Relaxed structures: C2/m NbTe2(20-1) on I4/mmm WSi2(001)

2 cells of NbTe2(20-1) on 7 of WSi2(001), with [010] along [120]; the film is strained by +3.6% and −3.2% in the plane and +0.5% along its normal. The learned potential PET-MAD placed the film on the substrate, for up to three pairs of terminations. DFT then relaxed up to 6 Å on each side of the interface, with the rest of the substrate held and the rest of the film rigid, and the same atoms of each slab alone.

The interface (12 Nb, 42 Si, 24 Te and 21 W atoms), relaxed in r2SCAN+rVV10:
99
Lattice="3.2036 6.4072 0 -9.6108 3.2036 0 0 0 38.4" pbc="T T F"
Si -4.8 1.6 7.532
Si -1.596 1.6 7.532
Si -8.003 4.804 7.532
Si -4.8 4.804 7.532
Si -1.596 4.804 7.532
Si 1.607 4.804 7.532
Si -4.8 8.007 7.532
W -9.608 3.203 8.809
W -6.405 3.203 8.809
W -3.201 3.203 8.809
W 0.003 3.203 8.809
W -6.405 6.407 8.809
W -3.201 6.407 8.809
W 0.003 6.406 8.809
Si -4.802 1.6 10.059
Si -1.598 1.6 10.059
Si -8.005 4.804 10.059
Si -4.802 4.804 10.059
Si -1.598 4.804 10.059
Si 1.605 4.804 10.059
Si -4.802 8.007 10.059
Si -9.61 3.203 11.364
Si -6.406 3.203 11.364
Si -3.202 3.203 11.364
Si 0.001 3.203 11.364
Si -6.406 6.406 11.364
Si -3.202 6.406 11.364
Si 0.001 6.406 11.364
W -4.805 1.602 12.654
W -1.602 1.602 12.654
W -8.009 4.805 12.654
W -4.805 4.805 12.654
W -1.602 4.805 12.654
W 1.602 4.805 12.654
W -4.805 8.009 12.654
Si -9.603 3.204 13.948
Si -3.203 3.206 13.946
Si -0.002 6.405 13.94
Si -6.411 3.206 13.953
Si 0.004 3.203 13.953
Si -6.406 6.406 13.953
Si -3.212 6.402 13.951
Si -1.6 1.602 15.228
Si -1.608 8 15.229
Si -8.009 4.802 15.273
Si -4.826 4.797 15.277
Si -1.607 4.794 15.268
Si 1.617 4.807 15.257
Si -4.802 8.011 15.27
W -9.573 3.211 16.535
W -3.213 3.177 16.492
W -0.015 3.177 16.541
W -6.433 6.425 16.545
W -3.221 6.431 16.539
W 0.025 6.413 16.503
W -6.412 3.181 16.561
Si -1.615 1.585 17.743
Si -1.582 7.979 17.736
Si -4.798 4.819 17.816
Si -1.611 4.808 17.796
Si 1.599 4.852 17.778
Si -7.955 4.801 17.873
Si -4.861 7.99 17.88
Te -3.3 4.527 20.183
Te 0.295 4.583 20.16
Te -1.404 1.441 20.344
Te -1.698 7.757 20.333
Te -7.229 4.618 20.508
Te -5.424 7.739 20.609
Nb -3.233 6.415 22.122
Nb -4.75 3.381 22.186
Nb -1.39 3.592 22.24
Nb -9.335 3.651 22.175
Nb 1.821 3.682 22.189
Nb 0.1 6.496 22.159
Te -7.044 2.46 23.557
Te -5.507 5.68 23.584
Te -3.161 2.321 24.027
Te 0.362 2.434 24.124
Te 1.964 5.643 24.12
Te -1.646 5.598 24.156
Te -7.09 4.447 26.869
Te -3.535 4.537 26.925
Te -5.488 7.651 26.869
Te -1.933 7.74 26.925
Te -1.289 1.246 27.412
Te 0.313 4.449 27.412
Nb -8.558 3.19 28.79
Nb -5.262 3.411 28.841
Nb -6.956 6.394 28.79
Nb -3.66 6.615 28.841
Nb -1.95 3.596 28.871
Nb -0.348 6.799 28.871
Te 0.389 2.34 30.282
Te 1.991 5.544 30.282
Te -3.421 2.345 30.801
Te -5.397 5.494 30.773
Te -1.819 5.549 30.801
Te -3.795 8.697 30.773

The strained slab of C2/m NbTe2(20-1) alone (12 Nb and 24 Te atoms), relaxed in r2SCAN+rVV10:
36
Lattice="3.2036 6.4072 0 -9.6108 3.2036 0 0 0 24" pbc="T T F"
Te -3.486 4.836 6.712
Te -1.884 8.04 6.712
Te -1.512 1.689 6.777
Te 0.09 4.892 6.776
Te -7.314 4.833 7.216
Te -5.712 8.036 7.216
Nb -4.995 3.611 8.649
Nb -3.393 6.816 8.648
Nb -1.678 3.794 8.701
Nb -0.076 6.993 8.702
Nb 0.072 0.754 8.758
Nb 1.672 3.956 8.76
Te -7.219 2.732 10.147
Te -5.618 5.936 10.147
Te -3.405 2.671 10.609
Te -1.803 5.874 10.61
Te 0.148 2.742 10.663
Te 1.75 5.946 10.663
Te -7.24 4.713 13.369
Te -3.686 4.803 13.425
Te -5.638 7.917 13.369
Te -2.084 8.006 13.425
Te -1.439 1.512 13.912
Te 0.163 4.715 13.912
Nb -8.708 3.456 15.29
Nb -5.412 3.677 15.341
Nb -7.106 6.66 15.29
Nb -3.811 6.881 15.341
Nb -2.1 3.862 15.371
Nb -0.498 7.065 15.371
Te 0.239 2.606 16.782
Te 1.841 5.81 16.782
Te -7.149 2.556 17.273
Te -3.571 2.611 17.301
Te -5.547 5.76 17.273
Te -1.969 5.815 17.301
